Relaxed structures from a DFT study of the asymmetric 41.0° grain boundary (1 -11 7)/(3 -3 1) (Σ57) in L12 Al3Sc

They can include metastable forms and reference structures, such as a clean host or a free molecule. Learned potentials proposed many of the starting structures, and made any amorphous part.

A form of the boundary (300 Al and 100 Sc atoms), relaxed in r2SCAN:
400
Lattice="15.2907 0 -0.0032 5.461 14.2823 -0.0001 0.6879 -2.4128 32.1194" pbc="T T T"
Al 7.085 1.976 0.149
Al 17.479 9.099 0.145
Al 14.741 1.962 0.152
Sc 9.834 9.094 0.17
Al 16.4 13.034 0.44
Al 6.001 5.893 0.462
Al 13.647 5.893 0.472
Sc 8.734 13.013 0.503
Al 9.828 2.687 0.734
Sc 2.171 2.669 0.791
Al 4.92 9.813 0.789
Al 12.568 9.808 0.815
Al 8.739 6.61 1.092
Sc 16.375 6.6 1.091
Al 11.458 13.736 1.124
Al 19.123 13.746 1.081
Al 4.901 3.382 1.406
Al 12.554 3.392 1.398
Al 7.657 10.519 1.42
Sc 15.308 10.519 1.406
Al 1.09 0.156 1.744
Sc 8.739 0.169 1.661
Al 3.818 7.305 1.728
Al 11.477 7.319 1.749
Sc 7.638 4.114 2.002
Al 15.281 4.091 2.032
Al 18.039 11.231 2.024
Al 10.374 11.215 2.094
Al 11.47 0.886 2.326
Sc 6.552 8.025 2.336
Al 3.802 0.865 2.373
Al 14.217 8.02 2.372
Al 2.711 4.804 2.662
Al 10.374 4.841 2.665
Sc 5.468 11.933 2.685
Al 13.118 11.923 2.68
Al 6.545 1.596 2.975
Sc 14.187 1.58 2.99
Al 9.304 8.73 3.049
Al 16.949 8.714 2.972
Al 15.861 12.666 3.235
Al 5.433 5.515 3.273
Sc 13.119 5.539 3.299
Al 8.192 12.636 3.349
Al 9.316 2.335 3.475
Al 1.611 2.29 3.616
Al 4.396 9.423 3.659
Sc 12.047 9.428 3.669
Al 15.849 6.225 3.898
Al 8.189 6.268 3.919
Al 18.556 13.377 3.874
Sc 10.913 13.352 3.953
Sc 4.32 3.014 4.227
Al 11.992 3.043 4.192
Al 7.168 10.127 4.227
Al 14.781 10.114 4.243
Al 8.182 -0.223 4.416
Al 0.53 -0.237 4.594
Sc 3.259 6.903 4.586
Al 10.949 6.965 4.613
Al 14.708 3.7 4.846
Al 7.042 3.78 4.8
Sc 17.489 10.837 4.806
Al 9.894 10.839 4.992
Al 5.98 7.564 5.135
Al 3.228 0.496 5.229
Sc 10.875 0.507 5.156
Al 13.699 7.671 5.286
Al 2.179 4.402 5.501
Sc 9.762 4.514 5.491
Al 12.593 11.512 5.574
Al 4.887 11.562 5.565
Al 5.938 1.25 5.76
Al 16.432 8.326 5.791
Al 13.588 1.239 5.914
Al 15.274 12.254 5.887
Al 8.595 1.939 5.991
Sc 8.772 8.357 5.995
Al 4.884 5.084 6.223
Al 12.567 5.17 6.169
Sc 7.664 12.178 6.22
Sc 16.311 1.954 6.429
Al 7.481 5.861 6.587
Al 19.005 9.081 6.615
Al 18.113 13.058 6.589
Sc 15.332 5.796 6.668
Al 11.652 9.076 6.673
Al 6.326 9.644 6.698
Al 11.418 2.768 6.848
Al 10.332 13.102 6.775
Al 3.781 2.712 7.128
Sc 7.705 -0.518 7.177
Sc 14.518 9.844 7.193
Al 20.695 13.668 7.312
Al 10.624 6.626 7.386
Al 17.994 6.564 7.447
Sc 6.838 3.291 7.626
Al 14.047 3.322 7.65
Al 17.326 10.81 7.833
Al 2.627 0.128 8.018
Al 9.792 10.683 7.983
Al 13.183 7.173 8.13
Sc 5.409 7.267 8.119
Al 15.989 13.305 8.163
Al 9.273 1.435 8.378
Al 16.937 3.866 8.486
Al 7.544 8.984 8.805
Al 12.524 10.995 8.764
Al 10.127 3.917 8.881
Sc 5.132 10.917 8.858
Al 4.679 1.312 9.055
Sc 8.47 6.233 9.132
Al 18.771 13.234 9.119
Sc 11.974 1.443 9.15
Al 11.29 13.246 9.237
Al 16.067 6.215 9.258
Al 14.731 1.61 9.732
Sc 17.322 8.705 9.813
Sc 5.111 3.974 9.91
Al 15.509 10.993 9.863
Al 7.957 11.285 9.938
Al 6.361 13.445 9.899
Al 7.039 1.502 9.991
Al 12.935 3.966 10.024
Al 3.477 6.273 10.021
Al 11.281 6.333 9.951
Al 9.83 8.622 9.956
Sc 14.018 13.406 10.144
Al 12.433 8.857 10.692
Al 3.64 -0.7 10.804
Sc 2.068 1.71 10.763
Al 7.948 3.985 10.777
Al 4.695 8.812 10.828
Al 18.333 11.167 10.849
Al 15.616 4.07 10.913
Al 6.304 6.388 10.9
Al 11.268 -0.698 10.951
Al 9.692 1.683 11.017
Sc 13.942 6.454 10.968
Sc 10.685 11.159 10.982
Sc 7.433 8.924 11.738
Sc 13.999 -0.548 11.802
Al 4.727 1.818 11.828
Al 3.031 4.198 11.84
Sc 10.716 4.192 11.833
Al 16.693 6.607 11.847
Al 15.098 8.935 11.779
Al 5.776 11.31 11.766
Al 6.345 -0.596 11.911
Al 12.403 1.843 11.887
Al 9.039 6.533 11.853
Al 13.411 11.285 11.851
Al 1.436 -0.425 12.728
Al 15.127 1.947 12.746
Al 5.801 4.304 12.745
Al 17.812 9.074 12.725
Al 8.489 11.447 12.744
Sc 16.159 11.443 12.734
Sc 7.456 1.913 12.814
Al 13.455 4.309 12.814
Sc 4.137 6.687 12.798
Al 11.786 6.696 12.771
Al 10.146 9.046 12.759
Al 9.092 -0.459 12.855
Sc 4.145 -0.323 13.704
Al 11.827 -0.332 13.735
Al 2.522 2.051 13.698
Al 8.524 4.429 13.706
Sc 16.182 4.448 13.737
Al 6.879 6.818 13.696
Al 14.53 6.82 13.731
Al 5.247 9.199 13.665
Sc 12.89 9.182 13.682
Al 11.242 11.563 13.729
Al 18.906 11.568 13.676
Al 10.191 2.063 13.753
Al 14.552 -0.199 14.643
Al 3.617 4.544 14.642
Sc 9.617 6.933 14.638
Al 7.969 9.32 14.615
Al 15.63 9.319 14.63
Sc 6.335 11.706 14.622
Al 13.99 11.69 14.649
Al 6.889 -0.201 14.679
Al 5.247 2.176 14.662
Sc 12.926 2.18 14.677
Al 11.27 4.561 14.666
Al 17.268 6.946 14.662
Al 1.972 -0.072 15.59
Sc 9.64 -0.073 15.619
Al 7.987 2.303 15.615
Al 15.647 2.295 15.601
Sc 6.344 4.678 15.586
Al 13.997 4.683 15.616
Al 4.708 7.067 15.58
Al 12.35 7.07 15.599
Al 10.702 9.435 15.575
Sc 18.363 9.447 15.57
Al 9.056 11.825 15.585
Al 16.725 11.817 15.576
Al 12.377 0.047 16.534
Al 4.708 0.055 16.544
Sc 3.07 2.425 16.55
Al 10.731 2.436 16.544
Al 9.083 4.802 16.521
Al 16.725 4.805 16.54
Al 7.436 7.189 16.504
Sc 15.089 7.194 16.533
Al 5.786 9.577 16.519
Al 13.446 9.569 16.505
Sc 11.793 11.945 16.501
Al 19.46 11.944 16.53
Sc 8.507 9.691 17.443
Al 14.544 12.073 17.44
Al 7.443 0.182 17.471
Sc 15.098 0.166 17.498
Al 5.803 2.553 17.49
Al 13.464 2.552 17.505
Al 4.165 4.925 17.458
Sc 11.816 4.939 17.482
Al 10.163 7.31 17.453
Al 17.816 7.328 17.478
Al 16.186 9.696 17.458
Al 6.881 12.071 17.477
Al 2.527 0.304 18.443
Al 10.191 0.309 18.39
Sc 8.543 2.69 18.438
Al 6.903 5.051 18.389
Al 14.554 5.054 18.424
Sc 5.251 7.424 18.383
Al 12.909 7.443 18.414
Al 11.242 9.809 18.367
Al 18.911 9.821 18.422
Al 9.606 12.204 18.385
Sc 17.288 12.195 18.416
Al 16.186 2.673 18.455
Al 9.647 5.176 19.348
Sc 17.296 5.185 19.322
Al 7.978 7.563 19.306
Sc 13.977 9.958 19.305
Al 12.341 12.331 19.265
Sc 5.274 0.429 19.386
Al 12.944 0.424 19.376
Al 3.621 2.797 19.395
Al 11.286 2.826 19.361
Al 15.632 7.568 19.375
Al 6.306 9.925 19.374
Al 19.997 12.297 19.392
Al 9.03 10.029 20.232
Al 15.088 12.468 20.209
Al 8.022 0.586 20.269
Al 6.335 2.937 20.341
Al 4.74 5.265 20.272
Al 12.394 5.339 20.266
Sc 10.717 7.68 20.287
Al 18.402 7.674 20.28
Al 16.706 10.054 20.292
Sc 7.434 12.419 20.317
Al 15.657 0.561 20.354
Sc 14 2.948 20.382
Sc 10.748 0.713 21.138
Al 11.741 10.188 21.103
Sc 7.491 5.418 21.151
Al 15.129 5.484 21.219
Al 5.817 7.802 21.207
Al 10.165 12.57 21.169
Al 3.1 0.705 21.271
Al 16.738 3.06 21.291
Al 13.485 7.887 21.342
Al 17.793 12.572 21.316
Al 9 3.015 21.428
Sc 19.365 10.162 21.357
Sc 7.415 -1.534 21.976
Al 17.956 5.599 22.099
Al 8.498 7.905 22.095
Al 14.394 10.37 22.129
Al 15.072 -1.573 22.221
Al 13.476 0.587 22.182
Al 11.603 3.25 22.164
Al 10.152 5.539 22.169
Sc 16.322 7.898 22.209
Al 5.924 0.879 22.257
Sc 4.111 3.167 22.307
Al 6.702 10.262 22.388
Al 10.143 -1.374 22.882
Al 5.366 5.657 22.862
Al 2.662 -1.362 23.001
Sc 12.963 5.638 22.987
Sc 9.459 10.429 22.969
Al 16.754 10.56 23.065
Al 11.306 7.954 23.239
Sc 16.301 0.955 23.262
Al 13.889 2.888 23.315
Al 8.909 0.877 23.356
Al 4.496 8.006 23.634
Al 12.16 10.437 23.741
Al 5.444 -1.433 23.957
Sc 16.024 4.605 24
Al 8.25 4.698 23.99
Al 11.641 1.189 24.137
Al 18.806 11.744 24.102
Al 4.107 1.062 24.287
Al 7.386 8.55 24.47
Sc 14.595 8.581 24.494
Al 10.809 5.246 24.733
Al 3.439 5.308 24.672
Al 0.738 -1.797 24.808
Sc 6.915 2.028 24.927
Sc 13.728 12.39 24.943
Al 17.652 9.16 24.992
Al 11.101 -1.23 25.345
Al 10.015 9.104 25.271
Al 15.107 2.228 25.422
Al 9.781 2.796 25.447
Al 3.32 -1.186 25.531
Al 2.428 2.791 25.504
Al 13.952 6.011 25.533
Sc 6.101 6.076 25.451
Sc 5.122 9.918 25.691
Sc 13.769 -0.306 25.9
Al 16.549 6.788 25.897
Al 8.866 6.702 25.951
Sc 12.661 3.515 26.125
Al 12.838 9.932 26.129
Al 6.159 -0.383 26.232
Al 7.845 10.633 26.206
Al 5.001 3.546 26.329
Al 15.495 10.622 26.359
Al 8.84 0.36 26.546
Al 16.546 0.31 26.555
Sc 11.671 7.358 26.629
Al 19.254 7.47 26.619
Al 7.734 4.201 26.834
Al 18.205 11.375 26.891
Al 15.453 4.307 26.984
Sc 10.558 11.365 26.963
Al 11.539 1.033 27.128
Sc 3.944 1.035 27.313
Al 14.391 8.092 27.32
Al 6.725 8.171 27.274
Al 10.484 4.907 27.507
Sc 18.174 4.968 27.534
Al 20.903 12.109 27.525
Al 13.251 12.095 27.704
Al 14.265 1.745 27.893
Al 6.652 1.758 27.876
Al 9.441 8.829 27.928
Sc 17.113 8.858 27.893
Al 2.877 -1.505 28.246
Sc 10.52 -1.48 28.167
Al 5.584 5.647 28.222
Al 13.244 5.604 28.2
Sc 9.386 2.444 28.451
Al 17.037 2.449 28.46
Al 19.822 9.582 28.504
Al 12.117 9.537 28.644
Al 13.241 -0.764 28.771
Sc 8.314 6.332 28.82
Al 16 6.357 28.847
Al 5.572 -0.794 28.885
Al 12.129 3.142 29.071
Al 4.484 3.158 29.148
Sc 7.246 10.292 29.13
Al 14.888 10.275 29.145
Al 8.315 -0.051 29.44
Sc 15.965 -0.062 29.434
Al 11.059 7.031 29.454
Al 18.721 7.068 29.457
Al 7.216 3.852 29.748
Al 17.631 11.007 29.747
Sc 14.88 3.847 29.784
Al 9.963 10.985 29.794
Al 11.059 0.657 30.025
Al 3.394 0.64 30.096
Al 6.152 7.781 30.088
Sc 13.795 7.757 30.117
Al 9.956 4.553 30.371
Al 17.615 4.567 30.392
Al 20.343 11.716 30.376
Sc 12.694 11.702 30.459
Sc 6.125 1.352 30.714
Al 13.776 1.352 30.7
Al 8.878 8.48 30.721
Al 16.532 8.49 30.713
Al 2.31 -1.875 31.039
Al 9.975 -1.864 30.995
Sc 5.058 5.272 31.029
Al 12.694 5.261 31.028
Al 8.865 2.063 31.305
Al 16.513 2.059 31.33
Sc 19.262 9.202 31.329
Al 11.605 9.185 31.386
Sc 12.699 -1.141 31.616
Al 7.786 5.979 31.648
Al 5.033 -1.162 31.68
Al 15.432 5.979 31.658
Sc 11.599 2.777 31.95
Al 3.954 2.773 31.975
Al 6.692 9.91 31.968
Al 14.348 9.896 31.97

A form of the boundary (300 Al and 100 Sc atoms), relaxed in r2SCAN:
400
Lattice="15.2907 0 -0.004 5.461 14.2823 -0.0144 0.7201 -2.5609 32.123" pbc="T T T"
Al 7.085 1.975 0.147
Al 17.48 9.1 0.148
Al 14.741 1.961 0.151
Sc 9.834 9.096 0.17
Al 16.398 13.035 0.439
Al 6.002 5.892 0.461
Al 13.647 5.891 0.473
Sc 8.733 13.012 0.503
Al 9.829 2.687 0.734
Sc 2.17 2.668 0.789
Al 4.92 9.813 0.791
Al 12.567 9.811 0.816
Al 8.741 6.61 1.09
Sc 16.375 6.599 1.091
Al 11.458 13.732 1.123
Al 19.123 13.745 1.081
Al 4.9 3.384 1.402
Al 12.556 3.392 1.399
Al 7.657 10.52 1.423
Sc 15.308 10.519 1.407
Al 1.088 0.155 1.744
Sc 8.736 0.173 1.663
Al 3.82 7.303 1.726
Al 11.478 7.319 1.749
Sc 7.64 4.112 2.001
Al 15.281 4.089 2.032
Al 18.039 11.23 2.027
Al 10.373 11.217 2.094
Al 11.47 0.887 2.324
Sc 6.554 8.025 2.334
Al 3.799 0.864 2.371
Al 14.216 8.021 2.371
Al 2.71 4.8 2.659
Al 10.378 4.841 2.668
Sc 5.466 11.932 2.691
Al 13.118 11.926 2.687
Al 6.54 1.598 2.961
Sc 14.187 1.576 2.99
Al 9.306 8.731 3.048
Al 16.952 8.715 2.973
Al 15.859 12.669 3.227
Al 5.439 5.513 3.27
Sc 13.122 5.541 3.302
Al 8.188 12.638 3.354
Al 9.32 2.335 3.478
Al 1.609 2.282 3.614
Al 4.394 9.421 3.661
Sc 12.047 9.428 3.67
Al 15.85 6.224 3.898
Al 8.193 6.267 3.916
Al 18.556 13.373 3.877
Sc 10.908 13.359 3.954
Sc 4.32 3.012 4.217
Al 11.996 3.043 4.193
Al 7.167 10.126 4.23
Al 14.78 10.115 4.237
Al 8.173 -0.209 4.425
Al 0.524 -0.242 4.604
Sc 3.262 6.897 4.579
Al 10.957 6.965 4.614
Al 14.71 3.697 4.848
Al 7.054 3.773 4.798
Sc 17.481 10.838 4.815
Al 9.886 10.843 4.982
Sc 10.881 0.503 5.149
Al 5.983 7.563 5.131
Al 3.227 0.503 5.241
Al 13.708 7.672 5.292
Al 2.175 4.396 5.488
Sc 9.774 4.522 5.5
Al 12.583 11.519 5.571
Al 4.879 11.55 5.579
Al 5.939 1.265 5.758
Al 16.442 8.316 5.789
Al 13.586 1.238 5.909
Al 15.231 12.276 5.852
Al 8.631 1.941 6.002
Sc 8.788 8.356 5.986
Al 4.9 5.079 6.199
Al 12.575 5.168 6.178
Sc 7.649 12.18 6.234
Sc 16.311 1.944 6.434
Al 7.489 5.866 6.578
Al 19.023 9.058 6.604
Al 18.106 13.062 6.591
Sc 15.338 5.788 6.673
Al 11.675 9.083 6.681
Al 6.343 9.628 6.702
Al 10.308 13.092 6.77
Al 11.421 2.758 6.85
Al 3.759 2.747 7.124
Sc 7.655 -0.497 7.202
Sc 14.556 9.865 7.168
Al 20.679 13.664 7.33
Al 17.997 6.541 7.444
Al 10.643 6.645 7.397
Sc 6.891 3.295 7.629
Al 14.061 3.312 7.654
Al 17.383 10.774 7.858
Al 2.668 0.167 8.04
Al 9.824 10.675 8.006
Sc 5.411 7.23 8.123
Al 13.206 7.183 8.148
Al 15.984 13.203 8.161
Al 9.314 1.36 8.377
Al 5.08 1.102 8.514
Al 16.959 3.823 8.513
Al 7.564 8.917 8.796
Al 10.128 3.847 8.893
Sc 5.17 10.847 8.886
Al 12.606 10.836 8.862
Sc 12.015 1.352 9.108
Sc 8.488 6.173 9.129
Al 18.771 13.126 9.117
Al 11.309 13.038 9.241
Al 16.077 6.154 9.266
Al 14.769 1.544 9.707
Sc 17.348 8.624 9.812
Sc 5.1 3.813 9.893
Al 11.298 6.252 9.947
Al 9.848 8.55 9.943
Al 15.526 10.903 9.869
Al 6.417 13.372 9.882
Al 7.074 1.44 10.007
Al 12.947 3.88 10.03
Al 3.489 6.161 10.003
Al 7.974 11.193 9.972
Sc 14.029 13.315 10.146
Al 3.673 -0.756 10.767
Sc 2.075 1.633 10.791
Al 7.959 3.912 10.769
Al 4.71 8.724 10.833
Al 12.426 8.75 10.76
Al 11.285 -0.78 10.944
Al 15.629 3.99 10.918
Al 6.307 6.279 10.881
Al 18.355 11.081 10.86
Al 9.721 1.6 11.006
Sc 13.954 6.366 10.976
Sc 10.695 11.065 11.008
Sc 7.446 8.832 11.732
Sc 14.027 -0.628 11.788
Al 4.746 1.699 11.81
Al 3.055 4.095 11.841
Sc 10.732 4.111 11.833
Al 16.711 6.52 11.847
Al 15.118 8.845 11.787
Al 5.792 11.223 11.776
Al 6.364 -0.691 11.917
Al 12.42 1.757 11.875
Al 9.054 6.448 11.851
Al 13.428 11.193 11.86
Al 1.454 -0.513 12.73
Al 5.812 4.205 12.737
Al 17.827 8.984 12.726
Al 8.498 11.362 12.748
Sc 16.176 11.357 12.735
Sc 7.472 1.822 12.803
Al 15.137 1.86 12.752
Al 13.471 4.222 12.818
Sc 4.15 6.591 12.791
Al 11.801 6.608 12.781
Al 10.159 8.952 12.77
Al 9.109 -0.547 12.854
Sc 4.16 -0.416 13.701
Al 11.845 -0.418 13.728
Al 2.539 1.959 13.708
Al 10.208 1.973 13.743
Al 8.536 4.34 13.699
Sc 16.2 4.357 13.736
Al 6.89 6.723 13.688
Al 14.548 6.731 13.737
Al 5.261 9.107 13.662
Sc 12.906 9.093 13.7
Al 11.259 11.475 13.742
Al 18.922 11.483 13.676
Al 14.568 -0.287 14.64
Al 5.257 2.085 14.649
Al 3.633 4.452 14.642
Sc 9.629 6.841 14.637
Al 7.981 9.229 14.616
Al 15.648 9.23 14.633
Sc 6.349 11.618 14.625
Al 6.903 -0.29 14.68
Sc 12.941 2.092 14.675
Al 11.285 4.472 14.667
Al 17.285 6.856 14.662
Al 14.007 11.603 14.654
Al 1.989 -0.162 15.593
Sc 9.656 -0.161 15.614
Al 8 2.213 15.606
Al 15.663 2.206 15.602
Sc 6.357 4.587 15.583
Al 14.015 4.594 15.619
Al 4.724 6.976 15.576
Al 12.366 6.979 15.605
Al 10.715 9.344 15.583
Sc 18.378 9.356 15.567
Al 9.07 11.736 15.59
Al 16.742 11.727 15.577
Al 4.722 -0.035 16.544
Al 12.394 -0.043 16.531
Al 10.748 2.348 16.538
Al 9.097 4.713 16.516
Al 16.74 4.716 16.545
Al 7.449 7.099 16.502
Sc 15.106 7.106 16.538
Al 5.801 9.487 16.519
Al 13.463 9.48 16.515
Sc 11.807 11.854 16.507
Al 19.475 11.854 16.528
Sc 3.086 2.336 16.554
Sc 8.523 9.6 17.446
Al 14.56 11.983 17.44
Al 7.456 0.09 17.467
Sc 15.114 0.075 17.496
Al 5.816 2.463 17.487
Al 13.483 2.463 17.505
Al 4.178 4.837 17.458
Sc 11.834 4.851 17.483
Al 10.178 7.22 17.454
Al 17.83 7.241 17.479
Al 16.207 9.608 17.471
Al 6.896 11.979 17.481
Al 2.541 0.209 18.445
Al 10.204 0.218 18.379
Sc 8.558 2.6 18.421
Al 6.915 4.961 18.384
Al 14.574 4.97 18.433
Sc 5.263 7.336 18.385
Al 12.927 7.353 18.422
Al 11.255 9.719 18.378
Al 18.924 9.734 18.412
Al 9.618 12.11 18.393
Sc 17.304 12.108 18.42
Al 16.202 2.585 18.459
Al 9.663 5.085 19.34
Sc 17.313 5.102 19.33
Al 7.993 7.471 19.303
Sc 13.991 9.87 19.318
Al 12.354 12.24 19.267
Sc 5.288 0.335 19.385
Al 12.965 0.33 19.372
Al 3.636 2.708 19.395
Al 11.304 2.741 19.351
Al 15.652 7.487 19.384
Al 6.326 9.832 19.369
Al 20.01 12.206 19.391
Al 9.044 9.935 20.246
Al 15.099 12.383 20.204
Al 8.035 0.5 20.26
Al 15.671 0.469 20.345
Al 6.346 2.848 20.334
Al 4.753 5.173 20.273
Al 12.409 5.244 20.27
Sc 10.731 7.581 20.288
Al 18.409 7.597 20.28
Al 16.718 9.994 20.311
Sc 7.437 12.321 20.333
Sc 14.017 2.861 20.389
Sc 10.768 0.627 21.113
Sc 7.509 5.327 21.145
Al 11.743 10.092 21.114
Al 15.156 5.413 21.24
Al 5.835 7.703 21.202
Al 10.179 12.472 21.177
Al 3.108 0.612 21.261
Al 16.753 2.969 21.288
Sc 19.389 10.059 21.33
Al 9.037 2.943 21.361
Al 13.505 7.78 21.352
Al 17.791 12.448 21.354
Sc 7.434 -1.622 21.975
Al 13.489 0.5 22.149
Al 17.975 5.531 22.118
Al 8.517 7.812 22.091
Al 14.389 10.252 22.114
Al 15.046 -1.68 22.239
Al 11.616 3.142 22.178
Al 10.165 5.44 22.174
Sc 16.363 7.879 22.228
Al 5.937 0.789 22.252
Sc 4.116 3.068 22.309
Al 6.695 10.148 22.413
Al 10.155 -1.346 22.88
Al 5.387 5.539 22.855
Al 2.692 -1.433 23.004
Sc 12.976 5.52 22.992
Sc 9.448 10.34 23.012
Sc 16.293 0.846 23.235
Al 11.336 7.845 23.228
Al 8.858 0.857 23.259
Al 13.9 2.776 23.324
Al 4.504 7.87 23.608
Al 16.383 10.59 23.607
Al 12.149 10.332 23.744
Al 5.48 -1.51 23.96
Al 8.258 4.51 23.973
Sc 16.052 4.462 23.998
Al 11.64 1.017 24.115
Al 18.795 11.525 24.081
Al 4.08 0.919 24.263
Al 7.402 8.38 24.467
Sc 14.572 8.397 24.492
Al 10.82 5.047 24.724
Al 3.467 5.151 24.677
Al 0.784 -1.972 24.791
Sc 13.809 12.189 24.919
Sc 6.908 1.827 24.953
Al 17.704 8.945 24.997
Al 10.042 8.935 25.271
Al 11.156 -1.4 25.351
Al 15.121 2.064 25.419
Al 9.788 2.609 25.44
Sc 6.126 5.904 25.448
Al 3.357 -1.37 25.529
Al 2.441 2.634 25.517
Al 13.975 5.827 25.543
Sc 5.153 9.748 25.686
Sc 13.814 -0.488 25.887
Al 8.889 6.524 25.942
Al 16.563 6.613 25.922
Sc 12.676 3.336 26.135
Al 12.832 9.751 26.118
Al 7.878 10.454 26.212
Al 6.233 -0.584 26.269
Al 5.021 3.376 26.331
Al 15.525 10.427 26.363
Al 16.584 0.142 26.542
Al 8.88 0.173 26.549
Sc 11.689 7.17 26.621
Al 19.289 7.296 26.633
Al 7.756 4.021 26.829
Al 18.236 11.189 26.88
Al 15.48 4.13 26.99
Sc 10.583 11.189 26.972
Al 11.578 0.85 27.139
Sc 3.982 0.854 27.306
Al 14.41 7.92 27.322
Al 6.754 7.996 27.273
Al 10.507 4.727 27.507
Sc 18.201 4.795 27.542
Al 20.939 11.934 27.517
Al 13.29 11.901 27.695
Al 6.683 1.578 27.884
Al 14.297 1.566 27.891
Al 9.468 8.649 27.928
Sc 17.143 8.68 27.903
Al 2.908 -1.68 28.244
Sc 10.556 -1.666 28.167
Al 13.27 5.425 28.205
Al 5.614 5.468 28.223
Sc 9.416 2.264 28.451
Al 17.069 2.271 28.46
Al 19.854 9.41 28.507
Al 12.144 9.357 28.643
Al 13.275 -0.946 28.767
Sc 8.342 6.151 28.819
Al 5.604 -0.977 28.894
Al 16.024 6.179 28.85
Al 4.511 2.978 29.148
Al 12.158 2.962 29.073
Sc 7.277 10.116 29.131
Al 14.923 10.095 29.159
Al 8.346 -0.234 29.434
Sc 15.997 -0.239 29.43
Al 11.086 6.851 29.453
Al 18.753 6.892 29.461
Al 17.664 10.828 29.75
Al 7.247 3.671 29.75
Sc 14.909 3.667 29.786
Al 9.993 10.805 29.797
Al 11.091 0.475 30.026
Al 3.424 0.462 30.094
Al 6.182 7.604 30.088
Sc 13.824 7.58 30.12
Al 9.986 4.373 30.372
Al 17.643 4.389 30.395
Al 20.375 11.537 30.377
Sc 12.727 11.519 30.458
Sc 6.156 1.173 30.714
Al 13.807 1.172 30.698
Al 8.907 8.3 30.721
Al 16.563 8.308 30.719
Al 2.34 -2.053 31.04
Al 10.006 -2.04 30.998
Sc 5.088 5.093 31.03
Al 12.723 5.082 31.031
Al 8.897 1.881 31.304
Al 16.543 1.879 31.33
Sc 19.293 9.024 31.332
Al 11.634 9.005 31.387
Sc 12.731 -1.32 31.618
Al 7.817 5.801 31.648
Al 5.065 -1.343 31.682
Al 15.462 5.8 31.66
Al 3.983 2.593 31.973
Sc 11.63 2.596 31.951
Al 6.723 9.731 31.97
Al 14.378 9.717 31.974
